Relaxed structures: Cmc21 BaMgF4(010) on Pn-3m Cu2O(110)

3 cells of BaMgF4(010) on 3 of Cu2O(110), with [10-1] along [1-11]; the film is strained by +4.0% and +3.2% in the plane and −2.4% along its normal. The learned potential PET-MAD placed the film on the substrate, for up to three pairs of terminations. DFT then relaxed up to 6 Å on each side of the interface, with the rest of the substrate held and the rest of the film rigid, and the same atoms of each slab alone.

The interface (18 Ba, 96 Cu, 72 F, 18 Mg and 48 O atoms), relaxed in r2SCAN+rVV10:
252
Lattice="4.2398 5.996 0 -8.4796 5.996 0 0 0 57.6" pbc="T T F"
Cu -2.422 3.002 7.119
Cu 1.818 3.002 7.119
Cu -2.422 8.998 7.119
O -4.191 3.002 7.772
O 0.049 3.002 7.772
O -6.235 6.001 7.801
O -1.995 6.001 7.801
O 2.245 6.001 7.801
O -4.191 8.998 7.772
Cu -0.877 1.411 7.93
Cu -5.115 4.595 7.934
Cu -0.875 4.595 7.934
Cu -5.117 7.407 7.93
Cu -0.877 7.407 7.93
Cu -5.115 10.591 7.934
Cu -7.337 6.001 9.248
Cu -3.097 6.001 9.248
Cu 1.143 6.001 9.248
Cu -3.316 2.997 9.435
Cu 0.923 2.997 9.435
Cu -3.316 8.993 9.435
O -8.429 6.001 10.748
O -4.189 6.001 10.748
O 0.05 6.001 10.748
Cu -1 1.518 10.791
O -2.087 3.004 10.815
Cu -5.236 4.486 10.786
Cu -0.996 4.486 10.786
Cu -5.24 7.514 10.791
Cu -1 7.514 10.791
O -6.327 9 10.815
O -2.087 9 10.815
Cu -5.236 10.482 10.786
Cu -3.18 2.998 12.27
Cu 1.06 2.998 12.27
Cu -7.42 5.996 12.27
Cu -3.18 5.996 12.27
Cu 1.06 5.996 12.27
Cu -3.18 8.994 12.27
Cu -1.06 1.499 13.769
O -4.24 2.998 13.769
O 0 2.998 13.769
Cu -5.3 4.497 13.769
Cu -1.06 4.497 13.769
Cu 3.18 4.497 13.769
O -6.36 5.996 13.769
O -2.12 5.996 13.769
O 2.12 5.996 13.769
Cu -5.3 7.495 13.769
Cu -1.06 7.495 13.769
O -4.24 8.994 13.769
Cu -3.18 2.998 15.268
Cu 1.06 2.998 15.268
Cu -7.42 5.996 15.268
Cu -3.18 5.996 15.268
Cu 1.06 5.996 15.268
Cu -3.18 8.994 15.268
O 0 0 16.767
Cu -1.06 1.499 16.767
O -2.12 2.998 16.767
O 2.12 2.998 16.767
Cu -5.3 4.497 16.767
Cu -1.06 4.497 16.767
Cu 3.18 4.497 16.767
O -4.24 5.996 16.767
O 0 5.996 16.767
Cu -5.3 7.495 16.767
Cu -1.06 7.495 16.767
O -2.12 8.994 16.767
Cu -3.18 2.998 18.266
Cu 1.06 2.998 18.266
Cu -7.42 5.996 18.266
Cu -3.18 5.996 18.266
Cu 1.06 5.996 18.266
Cu -3.18 8.994 18.266
Cu -1.06 1.499 19.765
O -4.24 2.998 19.765
O 0 2.998 19.765
Cu -5.3 4.497 19.765
Cu -1.06 4.497 19.765
Cu 3.18 4.497 19.765
O -6.36 5.996 19.765
O -2.12 5.996 19.765
O 2.12 5.996 19.765
Cu -5.3 7.495 19.765
Cu -1.06 7.495 19.765
O -4.24 8.994 19.765
Cu -3.18 2.998 21.264
Cu 1.06 2.998 21.264
Cu -7.42 5.996 21.264
Cu -3.18 5.996 21.264
Cu 1.06 5.996 21.264
Cu -3.18 8.994 21.264
O 0 0 22.763
Cu -1.06 1.499 22.763
O -2.12 2.998 22.763
O 2.12 2.998 22.763
Cu -5.3 4.497 22.763
Cu -1.06 4.497 22.763
Cu 3.18 4.497 22.763
O -4.24 5.996 22.763
O 0 5.996 22.763
Cu -5.3 7.495 22.763
Cu -1.06 7.495 22.763
O -2.12 8.994 22.763
Cu -3.18 2.998 24.262
Cu 1.06 2.998 24.262
Cu -7.42 5.996 24.262
Cu -3.18 5.996 24.262
Cu 1.06 5.996 24.262
Cu -3.18 8.994 24.262
O -1.92 6.025 25.584
Cu -1.123 1.407 25.744
O -0.005 2.896 25.744
O -4.255 3.133 25.728
Cu -0.963 4.459 25.687
Cu -5.363 4.591 25.688
Cu -5.309 7.531 25.729
Cu -1.007 7.595 25.738
Cu 3.134 4.434 25.822
O 2.004 5.913 25.837
O -6.442 6.068 25.799
O -4.171 8.986 25.809
Cu -3.057 5.993 27.018
Cu -2.986 3.214 27.065
Cu -7.701 6.004 27.182
Cu 1.002 2.796 27.301
Cu 0.995 5.925 27.421
Cu -3.154 8.821 27.384
O -4.311 5.804 28.33
Cu -0.974 1.52 28.436
Cu -5.417 7.287 28.398
Cu -1.348 7.391 28.442
Cu -5.234 4.224 28.499
O -1.913 3.119 28.571
Cu 2.735 4.284 28.616
Cu -1.105 4.761 28.59
O 3.877 5.801 28.682
O -6.561 8.625 28.88
O 0.036 6.156 29.04
Cu 0.953 7.877 29.072
O -2.244 8.982 29.104
Cu -3.369 10.492 29.166
Cu -3.149 6.242 29.708
F 2.115 4.365 31.021
F -4.98 6.007 31.084
F 0.603 8.264 31.106
F -2.358 6.888 31.362
Ba -7.064 7.775 31.359
F -3.612 11.182 31.495
F -0.819 3.169 31.558
Ba 0.015 5.644 31.833
Ba -1.591 9.582 31.979
Mg 3.285 4.646 32.516
F -4.503 8.552 32.538
Mg -2.382 2.615 32.569
Mg -3.884 6.53 32.608
F 2.448 6.583 32.746
F -3.256 4.542 32.839
F 1.594 3.925 33.469
F -5.565 6.045 33.515
F 0.121 7.946 33.5
F -2.688 7.032 34.064
F -4.134 10.924 34.13
F -1.341 2.974 34.173
F -0.368 5.542 34.839
F -1.778 9.554 34.837
F 1.011 1.55 34.962
Mg 0.432 3.538 35.008
Mg -6.681 5.637 35.031
Mg -0.987 7.559 35.038
Ba -2.894 4.643 35.844
Ba 2.747 6.658 35.837
Ba -4.319 8.668 35.857
F 1.897 4.104 36.169
F -5.169 6.102 36.169
F 0.484 8.101 36.169
F -0.706 3.187 36.575
F -2.119 7.184 36.575
F -3.533 11.181 36.575
F -4.236 4.183 38.024
F 1.417 6.182 38.024
F -5.649 8.18 38.024
F -0.22 1.106 38.433
F -1.634 5.103 38.433
F -3.047 9.1 38.433
Ba 0.634 3.657 38.749
Ba -6.433 5.655 38.749
Ba -0.78 7.654 38.749
Mg -3.12 4.579 39.565
Mg 2.533 6.577 39.565
Mg -4.534 8.576 39.565
F -2.488 2.553 39.724
F 3.165 4.552 39.724
F -3.901 6.551 39.724
F -4.838 3.973 40.452
F 0.815 5.972 40.452
F -6.251 7.971 40.452
F -0.598 0.975 41.103
F -2.011 4.972 41.103
F -3.425 8.969 41.103
F 0.338 3.554 41.827
F -6.728 5.553 41.827
F -1.075 7.552 41.827
Mg 1.118 1.583 41.989
Mg -0.295 5.58 41.989
Mg -1.708 9.578 41.989
Ba -2.194 2.66 42.802
Ba -3.608 6.657 42.802
Ba -5.021 10.655 42.802
F -4.462 4.104 43.124
F 1.191 6.102 43.124
F -5.876 8.101 43.124
F 0 1.188 43.53
F -1.413 5.185 43.53
F -2.826 9.182 43.53
F 2.124 4.183 44.979
F -4.942 6.182 44.979
F 0.711 8.18 44.979
F -0.927 3.104 45.388
F -2.34 7.102 45.388
F -3.754 11.099 45.388
Ba -0.073 5.655 45.704
Ba -7.139 7.654 45.704
Ba -1.486 9.653 45.704
Mg -2.412 2.579 46.531
Mg -3.826 6.576 46.531
Mg -5.239 10.573 46.531
F -3.192 4.551 46.712
F 2.462 6.55 46.712
F -4.605 8.548 46.712
F 1.519 3.969 47.427
F -5.547 5.968 47.427
F 0.106 7.966 47.427
F -1.248 2.989 48.032
F -2.661 6.986 48.032
F -4.074 10.983 48.032
F 1.082 1.566 48.869
F -0.332 5.564 48.869
F -1.745 9.561 48.869
Mg 0.472 3.599 49.075
Mg -6.595 5.597 49.075
Mg -0.941 7.596 49.075
Ba -2.839 4.679 49.639
Ba 2.814 6.678 49.639
Ba -4.253 8.676 49.639
F 2.063 4.163 50.032
F -5.003 6.161 50.032
F 0.65 8.16 50.032
F -0.777 3.158 50.5
F -2.19 7.156 50.5
F -3.603 11.153 50.5

The strained slab of Cmc21 BaMgF4(010) alone (18 Ba, 72 F and 18 Mg atoms), relaxed in r2SCAN+rVV10:
108
Lattice="4.2398 5.996 0 -8.4796 5.996 0 0 0 33.6" pbc="T T F"
F 2.053 4.162 7.077
F -5.013 6.161 7.077
F 0.64 8.159 7.077
F -0.758 3.168 7.539
F -2.171 7.165 7.539
F -3.585 11.163 7.539
Ba -0.01 5.682 7.94
Ba -7.076 7.681 7.94
Ba -1.423 9.679 7.94
Mg -2.348 2.604 8.497
Mg -3.761 6.602 8.497
Mg -5.175 10.599 8.497
F -3.15 4.569 8.707
F 2.503 6.568 8.707
F -4.564 8.567 8.707
F 1.59 3.996 9.548
F -5.476 5.994 9.548
F 0.177 7.993 9.548
F -1.297 2.976 10.144
F -2.71 6.973 10.144
F -4.123 10.971 10.144
F 1.057 1.56 10.86
F -0.356 5.557 10.86
F -1.77 9.554 10.86
Mg 0.422 3.584 11.05
Mg -6.644 5.582 11.05
Mg -0.991 7.581 11.05
Ba -2.899 4.659 11.849
Ba 2.755 6.657 11.849
Ba -4.312 8.656 11.849
F 1.907 4.108 12.192
F -5.159 6.106 12.192
F 0.494 8.105 12.192
F -0.696 3.191 12.598
F -2.11 7.188 12.598
F -3.523 11.185 12.598
F -4.226 4.187 14.047
F 1.427 6.186 14.047
F -5.639 8.184 14.047
F -0.211 1.11 14.456
F -1.624 5.107 14.456
F -3.037 9.104 14.456
Ba 0.644 3.661 14.772
Ba -6.423 5.66 14.772
Ba -0.77 7.658 14.772
Mg -3.11 4.583 15.588
Mg 2.543 6.581 15.588
Mg -4.524 8.58 15.588
F -2.478 2.558 15.747
F 3.175 4.556 15.747
F -3.892 6.555 15.747
F -4.828 3.977 16.474
F 0.825 5.976 16.474
F -6.241 7.975 16.474
F -0.588 0.979 17.126
F -2.002 4.976 17.126
F -3.415 8.973 17.126
F 0.348 3.558 17.85
F -6.719 5.557 17.85
F -1.065 7.556 17.85
Mg -0.285 5.585 18.012
Mg -7.352 7.583 18.012
Mg -1.699 9.582 18.012
Ba -2.184 2.664 18.825
Ba -3.598 6.662 18.825
Ba -5.011 10.659 18.825
F -4.452 4.108 19.147
F 1.201 6.106 19.147
F -5.866 8.105 19.147
F 0.01 1.192 19.553
F -1.403 5.189 19.553
F -2.816 9.187 19.553
F 2.134 4.187 21.002
F -4.933 6.186 21.002
F 0.72 8.184 21.002
F -0.917 3.108 21.411
F -2.33 7.106 21.411
F -3.744 11.103 21.411
Ba -0.063 5.66 21.727
Ba -7.129 7.658 21.727
Ba -1.476 9.657 21.727
Mg -2.403 2.583 22.553
Mg -3.816 6.58 22.553
Mg -5.229 10.577 22.553
F -3.182 4.555 22.735
F 2.471 6.554 22.735
F -4.595 8.552 22.735
F 1.529 3.973 23.45
F -5.537 5.972 23.45
F 0.116 7.97 23.45
F -1.238 2.993 24.055
F -2.651 6.99 24.055
F -4.064 10.988 24.055
F 1.092 1.57 24.892
F -0.322 5.568 24.892
F -1.735 9.565 24.892
Mg 0.482 3.603 25.098
Mg -6.585 5.601 25.098
Mg -0.932 7.6 25.098
Ba -2.829 4.683 25.662
Ba 2.824 6.682 25.662
Ba -4.243 8.681 25.662
F 2.073 4.167 26.054
F -4.993 6.165 26.054
F 0.66 8.164 26.054
F -0.767 3.162 26.523
F -2.18 7.16 26.523
F -3.593 11.157 26.523
